Relaxed structures from a DFT study of Mo(N(CH3)2)4 adsorbed on Mo(110) precovered with 3.4 C2H5 per nm²

They can include metastable forms and reference structures, such as a clean host or a free molecule. Learned potentials proposed many of the starting structures, and made any amorphous part.

A slab (C20H54Mo101N4), relaxed in rev-vdW-DF2 with the first 50 atoms held:
179
Lattice="13.6343 0 0 -4.5448 12.8545 0 0 0 25" pbc="T T F"
Mo 0 0 6
Mo 2.727 0 6
Mo 5.454 0 6
Mo 8.181 0 6
Mo 10.907 0 6
Mo -0.909 2.571 6
Mo 1.818 2.571 6
Mo 4.545 2.571 6
Mo 7.272 2.571 6
Mo 9.998 2.571 6
Mo -1.818 5.142 6
Mo 0.909 5.142 6
Mo 3.636 5.142 6
Mo 6.363 5.142 6
Mo 9.089 5.142 6
Mo -2.727 7.713 6
Mo 0 7.713 6
Mo 2.727 7.713 6
Mo 5.454 7.713 6
Mo 8.181 7.713 6
Mo -3.636 10.284 6
Mo -0.909 10.284 6
Mo 1.818 10.284 6
Mo 4.545 10.284 6
Mo 7.272 10.284 6
Mo 0.909 1.286 8.226
Mo 3.636 1.286 8.226
Mo 6.363 1.286 8.226
Mo 9.089 1.286 8.226
Mo 11.816 1.286 8.226
Mo 0 3.856 8.226
Mo 2.727 3.856 8.226
Mo 5.454 3.856 8.226
Mo 8.181 3.856 8.226
Mo 10.907 3.856 8.226
Mo -0.909 6.427 8.226
Mo 1.818 6.427 8.226
Mo 4.545 6.427 8.226
Mo 7.272 6.427 8.226
Mo 9.999 6.427 8.226
Mo -1.818 8.998 8.226
Mo 0.909 8.998 8.226
Mo 3.636 8.998 8.226
Mo 6.363 8.998 8.226
Mo 9.089 8.998 8.226
Mo -2.727 11.569 8.226
Mo 0 11.569 8.226
Mo 2.727 11.569 8.226
Mo 5.454 11.569 8.226
Mo 8.181 11.569 8.226
Mo 10.9 0.009 10.437
Mo -0.91 2.578 10.449
Mo 7.277 2.558 10.435
Mo 6.358 5.141 10.449
Mo 9.091 5.135 10.446
Mo -0.007 7.709 10.447
Mo 2.737 7.714 10.438
Mo 10.901 7.707 10.425
Mo -0.905 10.289 10.44
Mo 0.007 0.002 10.461
Mo 5.462 0.003 10.456
Mo 1.805 2.574 10.454
Mo 4.547 2.564 10.469
Mo 9.996 2.567 10.458
Mo 0.909 5.143 10.453
Mo 3.617 5.143 10.455
Mo 11.813 5.143 10.458
Mo 5.424 7.746 10.473
Mo 8.167 7.728 10.462
Mo -3.62 10.283 10.458
Mo 1.846 10.271 10.463
Mo 4.577 10.26 10.476
Mo 7.246 10.307 10.482
Mo -1.812 12.846 10.479
Mo 3.651 12.845 10.485
Mo 7.238 6.433 12.526
Mo 0.937 9.007 12.531
Mo 2.771 11.538 12.547
Mo 8.193 11.573 12.523
Mo 0.92 1.316 12.62
Mo 3.617 1.326 12.593
Mo 9.102 1.301 12.566
Mo 11.831 1.346 12.576
Mo -0.018 3.844 12.6
Mo 5.516 3.836 12.577
Mo 8.173 3.873 12.627
Mo 10.849 3.887 12.621
Mo 1.727 6.432 12.604
Mo 4.45 6.416 12.586
Mo 10.009 6.389 12.616
Mo -0.908 6.453 12.643
Mo -1.781 8.996 12.588
Mo 9.112 8.967 12.557
Mo 0.02 11.518 12.628
Mo 6.345 1.263 12.707
Mo 2.798 3.862 12.672
Mo -2.725 11.561 12.68
Mo 5.517 11.585 12.804
Mo 3.658 8.947 12.851
Mo 6.356 8.999 12.866
C 4.282 4.659 14.347
C -0.267 2.098 14.412
C 9.73 4.657 14.436
C -1.61 10.578 14.411
C 4.855 0.69 14.471
H 12.269 1.803 14.547
H -0.38 3.218 14.558
H 8.632 4.369 14.615
H 4.382 5.771 14.556
H 9.7 5.787 14.62
C 0.234 5.999 14.56
H 1.35 6.231 14.633
H -3.377 11.957 14.625
H 3.863 1.173 14.725
H 6.926 1.621 14.701
H 2.191 3.851 14.699
H 5.271 4.242 14.707
H 7.629 6.58 14.671
H -1.722 9.476 14.657
H -0.559 10.795 14.723
H 9.082 8.548 14.755
H 0.213 12.503 14.831
H 0.229 4.939 14.888
N 6.952 8.585 14.936
N 5.511 11.952 15.012
H 9.131 0.997 15.105
N 3.258 9.131 15.082
Mo 5.199 9.891 15.071
H 8.353 10.171 15.123
H 2.145 10.945 15.052
H 7.641 11.946 15.127
C 3.154 4.135 15.24
H 5.915 6.752 15.237
H 1.18 9.466 15.219
C -2.587 11.393 15.244
C 5.968 1.37 15.272
C 6.916 7.176 15.322
C 8.265 9.101 15.324
H 3.477 12.47 15.284
H -0.287 7.897 15.53
C 2.131 9.954 15.53
H 1.516 1.756 15.65
H 10.427 2.977 15.645
C 10.486 4.076 15.647
H 11.55 4.357 15.624
C 4.473 12.832 15.555
H 11.399 0.57 15.706
C 0.425 1.627 15.709
H 5.65 2.34 15.679
H -1.525 6.648 15.7
C -0.437 6.819 15.681
H 2.342 7.327 15.712
H 4.119 7.295 15.735
C 6.77 12.326 15.683
H 3.456 3.229 15.783
H -2.081 12.182 15.818
H 0.232 0.563 15.897
C 3.242 7.923 15.929
H -3.191 10.773 15.924
H 2.814 4.893 15.966
H 6.318 0.733 16.102
H 7.3 6.993 16.346
H 8.511 8.909 16.389
H 0.064 2.189 16.591
H 10.069 4.436 16.606
H 2.11 10.065 16.632
H 9.099 0.09 16.653
H -0.039 6.551 16.68
H 6.797 11.943 16.721
H 3.243 8.199 16.999
N 5.393 9.784 17.129
H 3.752 11.113 17.373
H 6.994 8.446 17.492
C 6.259 9.047 18.025
C 4.478 10.546 17.965
H 5.025 11.268 18.611
H 5.673 8.362 18.678
H 6.81 9.729 18.709
H 3.909 9.884 18.653

A slab (C20H54Mo101N4), relaxed in rev-vdW-DF2 with the first 50 atoms held:
179
Lattice="13.6343 0 0 -4.5448 12.8545 0 0 0 25" pbc="T T F"
Mo 0 0 6
Mo 2.727 0 6
Mo 5.454 0 6
Mo 8.181 0 6
Mo 10.907 0 6
Mo -0.909 2.571 6
Mo 1.818 2.571 6
Mo 4.545 2.571 6
Mo 7.272 2.571 6
Mo 9.998 2.571 6
Mo -1.818 5.142 6
Mo 0.909 5.142 6
Mo 3.636 5.142 6
Mo 6.363 5.142 6
Mo 9.089 5.142 6
Mo -2.727 7.713 6
Mo 0 7.713 6
Mo 2.727 7.713 6
Mo 5.454 7.713 6
Mo 8.181 7.713 6
Mo -3.636 10.284 6
Mo -0.909 10.284 6
Mo 1.818 10.284 6
Mo 4.545 10.284 6
Mo 7.272 10.284 6
Mo 0.909 1.286 8.226
Mo 3.636 1.286 8.226
Mo 6.363 1.286 8.226
Mo 9.089 1.286 8.226
Mo 11.816 1.286 8.226
Mo 0 3.856 8.226
Mo 2.727 3.856 8.226
Mo 5.454 3.856 8.226
Mo 8.181 3.856 8.226
Mo 10.907 3.856 8.226
Mo -0.909 6.427 8.226
Mo 1.818 6.427 8.226
Mo 4.545 6.427 8.226
Mo 7.272 6.427 8.226
Mo 9.999 6.427 8.226
Mo -1.818 8.998 8.226
Mo 0.909 8.998 8.226
Mo 3.636 8.998 8.226
Mo 6.363 8.998 8.226
Mo 9.089 8.998 8.226
Mo -2.727 11.569 8.226
Mo 0 11.569 8.226
Mo 2.727 11.569 8.226
Mo 5.454 11.569 8.226
Mo 8.181 11.569 8.226
Mo 10.909 0 10.437
Mo -0.902 2.571 10.436
Mo 1.831 2.556 10.441
Mo 9.083 5.138 10.443
Mo 2.716 7.726 10.439
Mo 10.907 7.706 10.447
Mo -0.91 10.286 10.441
Mo 9.075 12.84 10.435
Mo 0.917 12.853 10.429
Mo 2.73 0.001 10.47
Mo 4.525 2.574 10.481
Mo 7.271 2.573 10.45
Mo 9.992 2.583 10.468
Mo -1.813 5.144 10.461
Mo 0.936 5.139 10.451
Mo 6.366 5.131 10.455
Mo 3.621 5.154 10.457
Mo -0.006 7.715 10.472
Mo 5.423 7.729 10.485
Mo 8.164 7.717 10.464
Mo -3.625 10.28 10.466
Mo 1.843 10.274 10.464
Mo 4.575 10.258 10.481
Mo 7.237 10.302 10.479
Mo 3.659 12.832 10.473
Mo 4.543 6.433 12.527
Mo 9.049 9.028 12.546
Mo 0.974 1.26 12.579
Mo 3.645 1.292 12.647
Mo 6.403 1.292 12.597
Mo 9.112 1.279 12.552
Mo 11.886 1.343 12.578
Mo 10.902 3.844 12.62
Mo -0.055 3.873 12.569
Mo 5.42 3.9 12.578
Mo 1.763 6.417 12.613
Mo 7.294 6.415 12.568
Mo 10.015 6.426 12.604
Mo -0.935 6.465 12.642
Mo 0.948 8.963 12.559
Mo -2.718 11.518 12.637
Mo 0.004 11.536 12.565
Mo 2.733 11.584 12.555
Mo 8.21 11.613 12.561
Mo 8.162 3.836 12.698
Mo -1.81 8.993 12.681
Mo 2.697 3.914 12.781
Mo 3.645 9 12.827
Mo 5.519 11.607 12.805
Mo 6.325 9.008 12.874
C 2.4 1.979 14.376
C 6.629 3.044 14.352
C 12.104 3.054 14.388
H 12.319 1.941 14.531
H -0.465 3.47 14.528
H 2.072 6.31 14.549
C -2.126 7.198 14.457
C -1.526 10.786 14.457
H 4.357 0.878 14.595
H 6.481 1.945 14.617
H 10.505 6.667 14.63
H -0.545 11.35 14.615
H 1.399 1.524 14.671
H 2.279 3.051 14.655
H 5.657 3.529 14.687
H 8.734 3.875 14.689
C 2.503 5.25 14.651
H -2.442 8.259 14.654
H -1.17 9.738 14.653
H 7.488 6.545 14.76
H 8.924 8.479 14.791
H 9.247 1.198 14.902
H 3.565 5.464 14.892
H 2.198 11.192 14.936
N 6.812 8.553 14.961
Mo 5.175 10 15.041
N 5.466 12.083 15
H 5.709 6.737 15.098
N 3.218 9.31 15.054
C 3.53 1.384 15.208
C 7.758 3.591 15.226
H 7.58 11.848 15.222
H 3.467 12.794 15.224
C 6.701 7.145 15.324
H 1.17 9.775 15.251
H 8.257 10.085 15.272
C 9.044 0.233 15.447
C 8.133 9.007 15.4
H -3.064 12.047 15.442
H -0.731 5.82 15.466
C 2.159 10.231 15.479
H 11.515 0.617 15.551
H 10.951 4.493 15.599
C -1.215 6.793 15.633
C -2.45 11.152 15.64
C 11.361 3.475 15.674
H 3.856 7.387 15.719
H -0.41 7.535 15.748
C 6.742 12.401 15.673
H 4.061 2.163 15.778
H 0.837 4.367 15.813
H 7.452 4.502 15.759
H -3.149 10.325 15.827
H 3.193 0.592 15.889
H 10.518 2.796 15.861
H 2.107 7.702 15.858
H 8.106 2.849 15.962
C 1.849 4.771 15.965
C 3.11 8.151 15.961
H 2.453 3.982 16.441
H 6.942 6.944 16.39
H 9.146 0.466 16.526
H 8.354 8.741 16.453
H 12.018 3.445 16.563
H -1.77 6.732 16.589
H 2.201 10.433 16.567
H -1.882 11.327 16.573
H 1.766 5.591 16.702
H 6.689 12.165 16.752
H 3.249 8.468 17.01
N 5.364 9.969 17.103
H 3.91 11.505 17.3
H 6.729 8.401 17.509
C 4.553 10.866 17.912
C 6.101 9.127 18.023
H 3.897 10.297 18.606
H 5.181 11.523 18.553
H 5.412 8.563 18.69
H 6.753 9.73 18.692

A slab (C20H54Mo101N4), relaxed in rev-vdW-DF2 with the first 50 atoms held:
179
Lattice="13.6343 0 0 -4.5448 12.8545 0 0 0 25" pbc="T T F"
Mo 0 0 6
Mo 2.727 0 6
Mo 5.454 0 6
Mo 8.181 0 6
Mo 10.907 0 6
Mo -0.909 2.571 6
Mo 1.818 2.571 6
Mo 4.545 2.571 6
Mo 7.272 2.571 6
Mo 9.998 2.571 6
Mo -1.818 5.142 6
Mo 0.909 5.142 6
Mo 3.636 5.142 6
Mo 6.363 5.142 6
Mo 9.089 5.142 6
Mo -2.727 7.713 6
Mo 0 7.713 6
Mo 2.727 7.713 6
Mo 5.454 7.713 6
Mo 8.181 7.713 6
Mo -3.636 10.284 6
Mo -0.909 10.284 6
Mo 1.818 10.284 6
Mo 4.545 10.284 6
Mo 7.272 10.284 6
Mo 0.909 1.286 8.226
Mo 3.636 1.286 8.226
Mo 6.363 1.286 8.226
Mo 9.089 1.286 8.226
Mo 11.816 1.286 8.226
Mo 0 3.856 8.226
Mo 2.727 3.856 8.226
Mo 5.454 3.856 8.226
Mo 8.181 3.856 8.226
Mo 10.907 3.856 8.226
Mo -0.909 6.427 8.226
Mo 1.818 6.427 8.226
Mo 4.545 6.427 8.226
Mo 7.272 6.427 8.226
Mo 9.999 6.427 8.226
Mo -1.818 8.998 8.226
Mo 0.909 8.998 8.226
Mo 3.636 8.998 8.226
Mo 6.363 8.998 8.226
Mo 9.089 8.998 8.226
Mo -2.727 11.569 8.226
Mo 0 11.569 8.226
Mo 2.727 11.569 8.226
Mo 5.454 11.569 8.226
Mo 8.181 11.569 8.226
Mo 5.446 -0.001 10.443
Mo 1.811 2.588 10.445
Mo 4.554 2.565 10.449
Mo 9.088 5.146 10.45
Mo 3.643 5.152 10.441
Mo -0.016 7.719 10.45
Mo 2.718 7.714 10.446
Mo 8.178 7.714 10.443
Mo 1.812 10.293 10.443
Mo 4.542 10.287 10.442
Mo 7.254 10.266 10.442
Mo 0.001 -0.001 10.473
Mo 2.697 0.027 10.482
Mo 8.183 0.009 10.47
Mo -0.875 2.545 10.49
Mo 7.289 2.562 10.456
Mo 10.025 2.56 10.484
Mo 6.369 5.129 10.454
Mo 11.814 5.136 10.469
Mo 0.893 5.156 10.456
Mo 5.448 7.705 10.456
Mo 10.905 7.705 10.472
Mo -0.946 10.302 10.467
Mo 9.978 10.304 10.454
Mo 6.378 12.85 10.456
Mo 2.742 3.931 12.535
Mo -1.862 9.045 12.549
Mo 3.657 1.314 12.553
Mo 9.152 1.252 12.599
Mo -0.041 3.886 12.602
Mo 5.462 3.858 12.565
Mo 10.919 3.879 12.569
Mo 1.792 6.44 12.558
Mo 9.984 6.42 12.635
Mo 7.284 6.457 12.576
Mo 0.874 8.994 12.607
Mo 3.622 9.025 12.58
Mo 6.313 9.03 12.613
Mo 9.027 8.973 12.586
Mo 5.397 11.545 12.597
Mo -0.006 11.589 12.604
Mo 2.664 11.588 12.605
Mo 8.213 11.58 12.626
Mo 6.34 1.308 12.666
Mo 8.191 3.813 12.666
Mo 4.539 6.405 12.658
Mo -0.91 6.491 12.707
Mo 0.972 1.343 12.802
Mo 11.837 1.19 12.852
Mo -2.79 11.587 12.861
C 7.991 2.222 14.402
C 4.296 4.687 14.356
C 8.754 7.165 14.415
C 0.653 7.297 14.381
C 5.134 9.778 14.4
H 7.667 6.796 14.543
C 1.506 12.175 14.461
H -0.431 3.29 14.643
H 3.285 4.217 14.557
H 7.899 4.496 14.582
H 8.591 8.266 14.598
H 0.866 8.388 14.635
H 4.057 9.404 14.565
H 4.983 10.889 14.576
H 0.489 11.672 14.574
H 5.78 0.388 14.691
H 7.038 1.717 14.699
H 5.019 3.913 14.748
H -1.516 6.601 14.666
H 1.58 6.768 14.745
H 4.241 6.934 14.686
H 8.797 1.529 14.767
Mo 0.047 0.074 14.901
H 3.276 1.524 14.91
N 1.161 1.906 14.923
H 1.203 4.03 14.947
N 11.704 1.05 15.049
N -2.865 11.36 15.039
C 0.525 3.192 15.215
C 8.037 3.533 15.191
C 4.401 5.941 15.227
C -0.539 6.837 15.224
H -2.734 9.241 15.161
H 9.241 9.907 15.217
H 11.473 3.163 15.324
H 6.956 11.81 15.349
H 5.434 12.705 15.403
H 9.951 5.648 15.481
C -3.359 10.076 15.549
H -1.104 12.467 15.466
C 2.472 1.872 15.598
H 6.007 8.166 15.606
C 5.905 9.26 15.632
H 2.46 10.557 15.59
H 8.98 3.667 15.732
H 5.384 6.006 15.713
C 9.492 6.634 15.664
H 6.922 9.68 15.658
C 2.291 11.642 15.674
C 6.503 12.764 15.693
H -0.313 5.925 15.797
H -1.011 10.734 15.849
H 3.273 12.132 15.759
C 11.34 2.219 15.872
H 2.765 2.876 15.944
H 7.195 3.6 15.901
H -0.869 7.629 15.916
C -1.673 11.624 15.854
H 3.612 5.972 16
H 10.298 7.322 15.951
H 10.274 2.152 16.149
H 0.232 3.332 16.273
H 2.47 1.202 16.467
H 8.817 6.533 16.535
H 5.402 9.53 16.579
H 1.746 11.824 16.62
H -3.319 10.039 16.653
H 11.92 2.245 16.812
H 6.58 12.83 16.791
H -1.965 11.831 16.904
N 0.088 0.08 17.015
H 8.346 10.978 17.06
H 0.76 2.022 17.538
C 8.712 11.765 17.733
C 0.413 1.091 17.993
H 9.509 11.319 18.37
H 7.874 12.014 18.423
H -0.46 1.34 18.64
H 1.213 0.747 18.69
